Relaxed structures from a DFT study of Cl substituting for Sc at the Σ5 (310)[001] symmetric tilt grain boundary in L12 Al3Sc

They can include metastable forms and reference structures, such as a clean host or a free molecule. Learned potentials proposed many of the starting structures, and made any amorphous part.

A periodic cell (Al132ClSc43), relaxed in r2SCAN with the first 24 atoms held:
176
Lattice="8.1732 0 0 4.0866 12.923 0 0 0 29.1493" pbc="T T T"
Al 3.065 8.679 0.652
Al 7.152 8.679 0.652
Al 3.065 2.18 0.864
Al 7.152 2.18 0.864
Al 1.022 0.281 1.239
Al 5.108 0.281 1.239
Al 5.108 6.674 1.205
Al 9.195 6.674 1.205
Al 3.065 4.714 1.862
Al 7.152 4.714 1.862
Sc 7.152 11.267 1.947
Sc 11.238 11.267 1.947
Al 3.065 8.885 27.265
Al 7.152 8.885 27.265
Al 3.065 2.257 27.366
Al 7.152 2.257 27.366
Sc 5.108 10.694 28.375
Sc 9.195 10.694 28.375
Al 7.152 12.734 28.604
Al 11.238 12.734 28.604
Sc 5.108 3.984 28.725
Sc 9.195 3.984 28.725
Al 3.065 6.12 28.768
Al 7.152 6.12 28.768
Al 5.108 9.309 2.43
Al 9.195 9.309 2.433
Al 1.023 2.916 2.501
Al 5.109 2.916 2.501
Sc 3.065 7.353 3.215
Sc 7.152 7.353 3.215
Al 3.066 0.915 3.254
Al 7.153 0.915 3.254
Al 5.108 5.422 3.847
Al 9.195 5.423 3.848
Al 5.108 11.902 3.849
Al 9.194 11.901 3.85
Sc 3.066 3.509 4.531
Sc 7.153 3.509 4.531
Al 7.151 9.941 4.488
Al 11.237 9.941 4.488
Al 1.022 1.554 5.149
Al 5.109 1.555 5.149
Al 5.108 8.005 5.145
Al 9.195 8.007 5.144
Al 3.064 6.071 5.809
Al 7.151 6.071 5.809
Sc 7.15 12.531 5.787
Sc 11.237 12.531 5.787
Al 5.108 10.584 6.436
Al 9.194 10.584 6.436
Al 5.109 4.136 6.461
Al 9.195 4.135 6.463
Al 3.064 2.187 7.103
Al 7.152 2.187 7.103
Sc 3.064 8.642 7.106
Sc 7.151 8.643 7.105
Al 1.02 0.25 7.73
Al 5.107 0.251 7.728
Al 5.108 6.706 7.738
Al 9.194 6.703 7.737
Sc 3.066 4.765 8.409
Sc 7.148 4.766 8.409
Al 7.151 11.226 8.37
Al 11.236 11.226 8.37
Al 5.106 9.274 9.044
Al 9.193 9.278 9.04
Al 1.02 2.823 9.054
Al 5.107 2.824 9.057
Sc 3.066 0.869 9.666
Sc 7.148 0.869 9.666
Al 3.062 7.338 9.736
Al 7.152 7.338 9.736
Al 5.106 5.435 10.345
Al 9.193 5.43 10.342
Al 5.106 11.875 10.307
Al 9.193 11.876 10.309
Sc 7.152 9.93 10.917
Sc 11.235 9.93 10.917
Al 3.06 3.412 11.002
Al 7.155 3.412 11.002
Al 1.02 1.492 11.639
Al 5.108 1.502 11.645
Al 5.106 8.039 11.757
Al 9.193 8.032 11.797
Sc 3.062 5.997 12.325
Sc 7.153 5.998 12.323
Al 7.146 12.452 12.317
Al 11.24 12.452 12.317
Al 5.108 4.03 12.698
Al 9.194 4.009 12.674
Al 5.106 10.625 12.818
Al 9.194 10.643 12.796
Sc 3.059 2.206 13.787
Sc 7.155 2.205 13.788
Al 1.02 0.16 14.033
Al 5.107 0.166 14.027
Al 5.109 6.749 14.149
Al 9.195 6.731 14.194
Sc 3.037 8.879 14.195
Sc 7.177 8.879 14.193
Al 5.11 4.209 15.239
Al 9.197 4.248 15.249
Al 9.194 10.76 15.444
Al 5.105 10.695 15.482
Al 3.101 6.182 15.755
Al 7.117 6.181 15.756
Al 7.141 12.652 15.821
Al 11.249 12.651 15.821
Al 9.196 8.235 16.439
Sc 5.108 1.633 16.515
Sc 1.021 1.663 16.505
Al 5.11 8.175 16.456
Al 3.055 3.622 17.027
Al 7.161 3.62 17.027
Al 7.157 9.971 17.089
Al 11.23 9.97 17.089
Cl 9.191 5.944 17.55
Sc 5.108 5.568 17.794
Al 5.107 12.026 17.817
Al 9.193 12.014 17.835
Al 3.056 1.037 18.421
Al 7.16 1.036 18.421
Al 3.055 7.476 18.447
Al 7.158 7.477 18.446
Al 1.022 3.051 19.019
Al 5.108 2.997 19.061
Sc 5.107 9.455 19.127
Sc 9.194 9.464 19.142
Al 3.039 4.93 19.694
Al 7.177 4.93 19.694
Al 7.146 11.382 19.733
Al 11.242 11.382 19.734
Sc 1.022 0.39 20.363
Sc 5.109 0.402 20.359
Al 5.107 6.846 20.382
Al 9.195 6.858 20.384
Al 3.057 2.351 21.002
Al 7.159 2.35 21.003
Al 3.057 8.794 21.051
Al 7.159 8.794 21.052
Sc 5.108 4.277 21.702
Sc 9.194 4.28 21.69
Al 5.109 10.738 21.696
Al 9.195 10.739 21.696
Al 3.057 6.215 22.315
Al 7.16 6.216 22.316
Al 7.151 12.676 22.309
Al 11.24 12.675 22.309
Al 1.022 1.695 22.939
Al 5.109 1.691 22.943
Sc 5.108 8.148 22.986
Sc 9.195 8.165 23.026
Al 3.067 3.642 23.618
Al 7.151 3.643 23.618
Al 7.146 10.094 23.645
Al 11.245 10.094 23.645
Al 5.108 5.575 24.322
Al 9.195 5.576 24.319
Sc 5.109 12.049 24.256
Sc 9.196 12.04 24.255
Al 3.067 1.035 24.878
Al 7.152 1.035 24.878
Al 3.071 7.463 24.94
Al 7.148 7.462 24.94
Sc 1.022 2.975 25.485
Sc 5.108 2.972 25.486
Al 5.108 9.491 25.59
Al 9.195 9.493 25.597
Al 7.151 11.409 26.229
Al 11.238 11.408 26.229
Al 3.067 4.865 26.341
Al 7.15 4.865 26.341
Al 1.021 0.452 26.899
Al 5.108 0.453 26.9
Sc 5.108 6.902 26.949
Sc 9.195 6.904 26.942

A slab (Al132ClSc43), relaxed in r2SCAN with the first 24 atoms held:
176
Lattice="8.1732 0 0 4.0866 12.923 0 0 0 42.1" pbc="T T F"
Al 3.065 2.261 19.645
Al 7.152 2.261 19.645
Al 3.065 8.894 19.55
Al 7.152 8.894 19.55
Sc 5.108 10.706 20.662
Sc 9.195 10.706 20.662
Al 7.152 12.741 20.888
Al 11.238 12.741 20.888
Sc 5.108 3.992 20.997
Sc 9.195 3.992 20.997
Al 3.065 6.126 21.046
Al 7.152 6.126 21.046
Al 3.065 8.679 22.084
Al 7.152 8.679 22.084
Al 3.065 2.187 22.296
Al 7.152 2.187 22.296
Al 5.108 6.667 22.637
Al 9.195 6.667 22.637
Al 1.022 0.276 22.675
Al 5.108 0.276 22.675
Al 3.065 4.716 23.289
Al 7.152 4.716 23.289
Sc 7.152 11.261 23.374
Sc 11.238 11.261 23.374
Cl 8.537 8.024 4.666
Al 5.135 6.713 6.541
Al 9.162 6.722 6.498
Sc 7.158 8.951 6.592
Al 5.139 4.281 7.497
Al 9.156 4.344 7.522
Al 5.066 10.778 7.604
Al 9.23 10.766 7.675
Al 7.149 12.461 8.038
Al 11.238 12.523 8.109
Al 3.024 6.283 8.161
Al 7.192 6.258 8.203
Sc 1.043 1.638 8.61
Sc 5.089 1.636 8.62
Al 9.159 8.188 8.731
Al 5.145 8.226 8.755
Al 7.155 3.618 9.333
Al 3.058 3.653 9.28
Al 7.14 10.028 9.407
Al 11.247 10.086 9.423
Sc 5.1 5.619 10.128
Al 5.12 12.013 10.062
Al 9.183 12.02 10.077
Sc 9.207 5.601 10.2
Al 3.065 1.03 10.629
Al 7.152 1.012 10.612
Al 3.065 7.527 10.713
Al 7.156 7.516 10.738
Al 1.02 2.964 11.296
Al 5.115 2.968 11.296
Sc 5.109 9.426 11.435
Sc 9.196 9.43 11.424
Al 3.075 4.888 12.02
Al 7.145 4.896 12.023
Al 7.151 11.377 12.01
Al 11.239 11.384 11.985
Sc 1.022 0.392 12.614
Sc 5.11 0.387 12.617
Al 5.114 6.85 12.7
Al 9.194 6.858 12.712
Al 3.067 2.328 13.267
Al 7.152 2.328 13.265
Al 3.065 8.801 13.348
Al 7.151 8.791 13.352
Sc 5.109 4.261 13.965
Sc 9.197 4.262 13.964
Al 5.108 10.736 13.969
Al 9.198 10.736 13.969
Al 3.068 6.202 14.623
Al 7.152 6.202 14.625
Al 7.153 12.671 14.578
Al 11.239 12.673 14.576
Al 1.024 1.685 15.214
Al 5.107 1.683 15.216
Sc 5.108 8.147 15.291
Sc 9.198 8.146 15.287
Al 3.066 3.632 15.902
Al 7.153 3.632 15.9
Al 7.154 10.09 15.923
Al 11.24 10.09 15.927
Sc 5.109 12.042 16.529
Sc 9.196 12.041 16.531
Al 5.11 5.569 16.608
Al 9.195 5.568 16.607
Al 3.066 1.033 17.153
Al 7.151 1.033 17.152
Al 3.066 7.46 17.227
Al 7.152 7.461 17.226
Sc 1.023 2.967 17.767
Sc 5.108 2.969 17.766
Al 5.109 9.495 17.875
Al 9.195 9.495 17.875
Al 7.153 11.413 18.506
Al 11.239 11.413 18.507
Al 3.066 4.866 18.623
Al 7.152 4.867 18.621
Al 1.022 0.453 19.178
Al 5.109 0.453 19.178
Sc 5.109 6.91 19.227
Sc 9.195 6.909 19.227
Al 1.021 2.923 23.93
Al 5.107 2.922 23.93
Al 5.109 9.308 23.863
Al 9.195 9.308 23.863
Sc 3.065 7.354 24.644
Sc 7.151 7.354 24.644
Al 3.064 0.915 24.686
Al 7.151 0.915 24.686
Al 5.107 5.429 25.287
Al 9.194 5.429 25.287
Al 5.109 11.904 25.281
Al 9.196 11.904 25.281
Al 7.152 9.945 25.919
Al 11.238 9.945 25.919
Sc 3.063 3.516 25.958
Sc 7.15 3.515 25.958
Al 1.021 1.564 26.587
Al 5.107 1.564 26.587
Al 5.108 8.012 26.576
Al 9.195 8.012 26.576
Al 3.063 6.079 27.248
Al 7.15 6.079 27.248
Sc 7.152 12.541 27.221
Sc 11.238 12.541 27.222
Al 5.107 4.146 27.904
Al 9.193 4.146 27.904
Al 5.108 10.597 27.869
Al 9.194 10.597 27.869
Al 3.064 2.208 28.544
Al 7.15 2.208 28.545
Sc 3.065 8.654 28.533
Sc 7.151 8.654 28.533
Al 1.022 0.276 29.17
Al 5.108 0.276 29.17
Al 5.108 6.727 29.18
Al 9.194 6.727 29.18
Al 7.152 11.25 29.813
Al 11.238 11.25 29.813
Sc 3.064 4.791 29.867
Sc 7.151 4.791 29.867
Al 1.022 2.849 30.499
Al 5.108 2.849 30.499
Al 5.108 9.301 30.47
Al 9.194 9.301 30.47
Sc 3.065 0.907 31.115
Sc 7.152 0.907 31.115
Al 3.064 7.376 31.182
Al 7.151 7.376 31.182
Al 5.109 11.906 31.744
Al 9.195 11.906 31.744
Al 5.108 5.421 31.834
Al 9.195 5.421 31.834
Sc 7.152 9.973 32.37
Sc 11.239 9.973 32.37
Al 3.064 3.471 32.479
Al 7.15 3.471 32.479
Al 1.022 1.52 33.118
Al 5.108 1.52 33.118
Al 5.107 8.034 33.09
Al 9.193 8.034 33.09
Sc 3.064 6.075 33.779
Sc 7.151 6.075 33.779
Al 7.152 12.476 33.857
Al 11.238 12.476 33.857
Al 5.108 4.102 34.297
Al 9.194 4.102 34.297
Al 5.11 10.724 34.256
Al 9.197 10.725 34.255
Sc 3.064 2.188 35.085
Sc 7.151 2.188 35.085
Al 1.02 0.212 35.594
Al 5.106 0.212 35.593

A slab (Al132ClSc43), relaxed in r2SCAN with the first 24 atoms held:
176
Lattice="8.1732 0 0 4.0866 12.923 0 0 0 42.1" pbc="T T F"
Al 3.065 2.261 19.645
Al 7.152 2.261 19.645
Al 3.065 8.894 19.55
Al 7.152 8.894 19.55
Sc 5.108 10.706 20.662
Sc 9.195 10.706 20.662
Al 7.152 12.741 20.888
Al 11.238 12.741 20.888
Sc 5.108 3.992 20.997
Sc 9.195 3.992 20.997
Al 3.065 6.126 21.046
Al 7.152 6.126 21.046
Al 3.065 8.679 22.084
Al 7.152 8.679 22.084
Al 3.065 2.187 22.296
Al 7.152 2.187 22.296
Al 5.108 6.667 22.637
Al 9.195 6.667 22.637
Al 1.022 0.276 22.675
Al 5.108 0.276 22.675
Al 3.065 4.716 23.289
Al 7.152 4.716 23.289
Sc 7.152 11.261 23.374
Sc 11.238 11.261 23.374
Cl 5.637 10.399 5.234
Al 5.141 6.676 6.522
Al 9.156 6.693 6.485
Sc 7.127 8.908 6.561
Al 5.145 4.266 7.507
Al 9.165 4.276 7.502
Al 5.086 10.831 7.543
Al 9.209 10.761 7.653
Al 3.058 6.262 8.148
Al 7.162 12.505 8.124
Al 11.242 12.5 8.096
Al 7.156 6.242 8.208
Sc 1.033 1.614 8.603
Sc 5.11 1.632 8.629
Al 9.147 8.211 8.731
Al 5.115 8.261 8.713
Al 3.059 3.639 9.29
Al 7.157 3.616 9.351
Al 7.099 10.051 9.379
Al 11.28 10.089 9.391
Sc 5.098 5.62 10.132
Sc 9.202 5.621 10.142
Al 5.115 11.996 10.094
Al 9.183 12.01 10.073
Al 3.054 1.028 10.634
Al 7.164 1.012 10.622
Al 3.066 7.531 10.7
Al 7.148 7.526 10.726
Al 1.02 2.969 11.298
Al 5.113 2.972 11.298
Sc 5.105 9.427 11.448
Sc 9.198 9.432 11.414
Al 3.065 4.891 12.011
Al 7.152 4.896 12.016
Al 7.149 11.38 12.017
Al 11.241 11.379 12.001
Sc 1.018 0.394 12.636
Sc 5.111 0.391 12.609
Al 5.114 6.847 12.694
Al 9.194 6.852 12.696
Al 3.066 2.331 13.271
Al 7.152 2.332 13.268
Al 3.059 8.798 13.346
Al 7.155 8.789 13.345
Sc 5.107 4.262 13.966
Sc 9.198 4.26 13.971
Al 5.107 10.736 13.978
Al 9.197 10.734 13.965
Al 3.066 6.202 14.619
Al 7.153 6.201 14.621
Al 7.154 12.668 14.579
Al 11.236 12.67 14.579
Al 1.022 1.684 15.219
Al 5.108 1.683 15.216
Sc 5.109 8.146 15.282
Sc 9.197 8.144 15.285
Al 3.066 3.635 15.905
Al 7.152 3.634 15.902
Al 7.154 10.088 15.925
Al 11.239 10.088 15.926
Sc 5.109 12.041 16.534
Sc 9.195 12.04 16.532
Al 5.109 5.569 16.605
Al 9.195 5.569 16.607
Al 3.065 1.033 17.155
Al 7.151 1.033 17.155
Al 3.066 7.461 17.225
Al 7.152 7.46 17.224
Sc 1.023 2.967 17.767
Sc 5.108 2.969 17.767
Al 5.109 9.493 17.875
Al 9.195 9.493 17.874
Al 7.153 11.411 18.506
Al 11.239 11.412 18.506
Al 3.065 4.867 18.623
Al 7.152 4.867 18.62
Al 1.022 0.454 19.18
Al 5.108 0.454 19.179
Sc 5.109 6.909 19.226
Sc 9.195 6.91 19.225
Al 1.021 2.923 23.929
Al 5.107 2.923 23.93
Al 5.109 9.308 23.863
Al 9.196 9.308 23.863
Sc 3.065 7.354 24.644
Sc 7.151 7.354 24.644
Al 3.064 0.915 24.686
Al 7.151 0.915 24.686
Al 5.108 5.429 25.287
Al 9.194 5.429 25.287
Al 5.109 11.904 25.281
Al 9.196 11.904 25.281
Al 7.152 9.945 25.919
Al 11.239 9.945 25.919
Sc 3.063 3.515 25.958
Sc 7.15 3.515 25.958
Al 1.021 1.564 26.587
Al 5.107 1.565 26.587
Al 5.108 8.012 26.576
Al 9.195 8.012 26.576
Al 3.063 6.079 27.248
Al 7.15 6.079 27.248
Sc 7.152 12.541 27.221
Sc 11.238 12.541 27.222
Al 5.107 4.146 27.904
Al 9.194 4.146 27.904
Al 5.108 10.597 27.869
Al 9.194 10.597 27.869
Al 3.064 2.208 28.545
Al 7.15 2.208 28.545
Sc 3.065 8.654 28.533
Sc 7.151 8.654 28.533
Al 1.022 0.277 29.17
Al 5.109 0.277 29.17
Al 5.108 6.727 29.181
Al 9.194 6.727 29.18
Al 7.152 11.25 29.813
Al 11.239 11.25 29.813
Sc 3.064 4.791 29.867
Sc 7.151 4.791 29.867
Al 1.022 2.849 30.499
Al 5.109 2.849 30.499
Al 5.108 9.301 30.47
Al 9.194 9.301 30.47
Sc 3.065 0.907 31.115
Sc 7.152 0.907 31.115
Al 3.064 7.376 31.182
Al 7.151 7.376 31.182
Al 5.109 11.906 31.744
Al 9.195 11.906 31.744
Al 5.108 5.421 31.834
Al 9.195 5.421 31.834
Sc 7.152 9.973 32.37
Sc 11.239 9.973 32.37
Al 3.064 3.471 32.479
Al 7.151 3.471 32.479
Al 1.022 1.52 33.118
Al 5.108 1.52 33.118
Al 5.107 8.034 33.09
Al 9.194 8.034 33.09
Sc 3.064 6.075 33.779
Sc 7.151 6.075 33.779
Al 7.152 12.476 33.858
Al 11.238 12.476 33.858
Al 5.108 4.102 34.298
Al 9.195 4.102 34.298
Al 5.11 10.724 34.256
Al 9.197 10.725 34.255
Sc 3.064 2.188 35.085
Sc 7.151 2.188 35.085
Al 1.02 0.212 35.594
Al 5.106 0.212 35.594

A slab (Al132ClSc43), relaxed in r2SCAN with the first 24 atoms held:
176
Lattice="8.1732 0 0 4.0866 12.923 0 0 0 42.1" pbc="T T F"
Al 3.065 2.261 19.645
Al 7.152 2.261 19.645
Al 3.065 8.894 19.55
Al 7.152 8.894 19.55
Sc 5.108 10.706 20.662
Sc 9.195 10.706 20.662
Al 7.152 12.741 20.888
Al 11.238 12.741 20.888
Sc 5.108 3.992 20.997
Sc 9.195 3.992 20.997
Al 3.065 6.126 21.046
Al 7.152 6.126 21.046
Al 3.065 8.679 22.084
Al 7.152 8.679 22.084
Al 3.065 2.187 22.296
Al 7.152 2.187 22.296
Al 5.108 6.667 22.637
Al 9.195 6.667 22.637
Al 1.022 0.276 22.675
Al 5.108 0.276 22.675
Al 3.065 4.716 23.289
Al 7.152 4.716 23.289
Sc 7.152 11.261 23.374
Sc 11.238 11.261 23.374
Al 5.156 6.73 6.502
Al 9.149 6.734 6.504
Sc 7.151 8.961 6.653
Al 5.149 4.291 7.494
Al 9.153 4.293 7.497
Al 5.063 10.761 7.639
Al 9.244 10.762 7.635
Al 7.153 12.445 8.033
Al 3.067 6.274 8.145
Al 11.24 12.521 8.113
Al 7.153 6.251 8.207
Sc 1.046 1.634 8.614
Sc 5.089 1.633 8.614
Al 5.128 8.217 8.753
Al 9.167 8.217 8.755
Al 7.151 3.616 9.339
Al 3.064 3.652 9.279
Al 7.153 10.031 9.416
Al 11.24 10.089 9.43
Sc 5.101 5.615 10.14
Sc 9.204 5.615 10.141
Al 5.12 12.016 10.07
Al 9.184 12.016 10.068
Al 3.066 1.032 10.629
Al 7.152 1.016 10.613
Al 3.066 7.524 10.711
Al 7.154 7.514 10.745
Al 1.02 2.975 11.297
Al 5.115 2.973 11.297
Sc 5.108 9.427 11.435
Sc 9.197 9.428 11.436
Al 3.066 4.891 12.014
Al 7.153 4.893 12.019
Al 7.152 11.38 12.009
Al 11.24 11.385 11.986
Sc 1.022 0.394 12.616
Sc 5.11 0.394 12.616
Al 5.114 6.847 12.702
Al 9.194 6.847 12.702
Al 3.066 2.332 13.268
Al 7.153 2.331 13.268
Al 3.064 8.797 13.346
Al 7.151 8.787 13.352
Sc 5.109 4.26 13.97
Sc 9.197 4.26 13.97
Al 5.108 10.737 13.968
Al 9.198 10.736 13.968
Al 3.066 6.201 14.622
Al 7.153 6.201 14.624
Al 7.152 12.673 14.578
Al 11.239 12.674 14.576
Al 1.024 1.685 15.216
Al 5.108 1.685 15.216
Sc 5.108 8.147 15.286
Sc 9.198 8.146 15.286
Al 3.066 3.633 15.904
Al 7.153 3.633 15.903
Al 7.153 10.09 15.923
Al 11.239 10.09 15.926
Sc 5.109 12.041 16.528
Sc 9.196 12.041 16.528
Al 5.11 5.569 16.607
Al 9.195 5.569 16.607
Al 3.065 1.033 17.153
Al 7.152 1.033 17.153
Al 3.066 7.461 17.226
Al 7.152 7.461 17.226
Sc 1.023 2.968 17.768
Sc 5.108 2.968 17.767
Al 5.11 9.495 17.875
Al 9.195 9.495 17.875
Al 7.153 11.412 18.505
Al 11.239 11.413 18.506
Al 3.066 4.866 18.623
Al 7.152 4.867 18.621
Al 1.022 0.453 19.178
Al 5.108 0.453 19.177
Sc 5.109 6.91 19.226
Sc 9.195 6.91 19.225
Al 1.021 2.925 23.931
Al 5.107 2.924 23.931
Al 5.109 9.307 23.865
Al 9.196 9.307 23.865
Sc 3.065 7.351 24.646
Sc 7.152 7.351 24.643
Al 3.064 0.916 24.687
Al 7.151 0.916 24.686
Al 5.108 5.429 25.293
Al 9.194 5.429 25.294
Al 5.109 11.902 25.28
Al 9.196 11.902 25.28
Al 7.152 9.943 25.916
Al 11.239 9.943 25.916
Sc 3.063 3.516 25.963
Sc 7.15 3.516 25.962
Al 1.02 1.566 26.59
Al 5.108 1.566 26.59
Al 5.109 8.009 26.576
Al 9.195 8.009 26.576
Sc 7.152 12.541 27.218
Sc 11.239 12.539 27.217
Al 3.064 6.077 27.258
Al 7.15 6.075 27.254
Al 5.107 4.147 27.913
Al 9.193 4.147 27.913
Al 5.108 10.595 27.861
Al 9.194 10.595 27.861
Al 7.151 2.208 28.546
Sc 7.152 8.648 28.529
Sc 3.065 8.652 28.532
Al 3.064 2.208 28.55
Al 1.023 0.278 29.165
Al 5.108 0.277 29.165
Al 5.106 6.725 29.196
Al 9.196 6.725 29.196
Al 7.152 11.248 29.804
Al 11.239 11.25 29.799
Sc 3.065 4.788 29.879
Sc 7.151 4.79 29.883
Al 1.023 2.85 30.511
Al 5.109 2.849 30.511
Al 5.111 9.296 30.459
Al 9.193 9.295 30.459
Sc 3.066 0.907 31.116
Sc 7.152 0.901 31.109
Al 3.065 7.365 31.22
Al 7.152 7.37 31.179
Al 5.111 11.905 31.735
Al 9.193 11.904 31.735
Al 5.092 5.422 31.883
Al 9.212 5.422 31.883
Sc 11.239 9.984 32.338
Sc 7.153 9.973 32.358
Al 3.064 3.486 32.518
Al 7.152 3.457 32.482
Al 5.122 8.05 33.041
Al 9.18 8.05 33.042
Al 1.021 1.515 33.117
Al 5.111 1.515 33.117
Sc 7.152 6.065 33.799
Al 7.152 12.457 33.862
Al 11.239 12.462 33.853
Sc 3.065 6.135 34.038
Al 5.102 10.704 34.241
Al 9.206 10.704 34.241
Al 5.135 4.057 34.306
Al 9.168 4.057 34.308
Sc 3.065 2.169 35.101
Sc 7.151 2.173 35.105
Al 1.017 0.191 35.59
Al 5.111 0.19 35.59
Cl 3.071 7.029 36.187
